Relaxed crystal structures

SrZrNi2As2 (P63/mmc), relaxed in r2SCAN:
{"group": "P6_3/mmc", "cell": {"a": 4.01, "c": 15.978}, "sites": [["Sr", "2b", 0, 0, 0.25], ["Zr", "2a", 0, 0, 0], ["Ni", "4f", "1/3", "2/3", 0.0988], ["As", "4f", "1/3", "2/3", 0.6114]]}

SrNi3 (P63/mmc), relaxed in r2SCAN:
{"group": "P6_3/mmc", "cell": {"a": 4.037, "c": 10.212}, "sites": [["Sr", "2c", "1/3", "2/3", 0.25], ["Ni", "2a", 0, 0, 0], ["Ni", "4f", "1/3", "2/3", 0.5279]]}

SrNi3 (R-3m), relaxed in PBEsol:
{"group": "R-3m", "cell": {"a": 5.057, "c": 24.295}, "sites": [["Sr", "3a", 0, 0, 0], ["Sr", "6c", 0, 0, 0.1403], ["Ni", "3b", 0, 0, 0.5], ["Ni", "6c", 0, 0, 0.3317], ["Ni", "18h", 0.4971, 0.5029, 0.079]]}

SrNiZn (Pnma), relaxed in r2SCAN:
{"group": "Pnma", "cell": {"a": 7.4, "b": 4.442, "c": 7.488}, "sites": [["Sr", "4c", 0.0119, 0.25, 0.6937], ["Zn", "4c", 0.1716, 0.25, 0.084], ["Ni", "4c", 0.3221, 0.25, 0.4146]]}

SrCaNi2Zn2 (Pmc21), relaxed in r2SCAN:
{"group": "Pmc2_1", "cell": {"a": 4.358, "b": 7.403, "c": 7.218}, "sites": [["Sr", "2a", 0, 0.4393, 0.012], ["Ca", "2b", 0.5, 0.0515, 0.9904], ["Zn", "2a", 0, 0.8452, 0.175], ["Zn", "2b", 0.5, 0.678, 0.8286], ["Ni", "2a", 0, 0.1539, 0.322], ["Ni", "2b", 0.5, 0.3236, 0.6815]]}
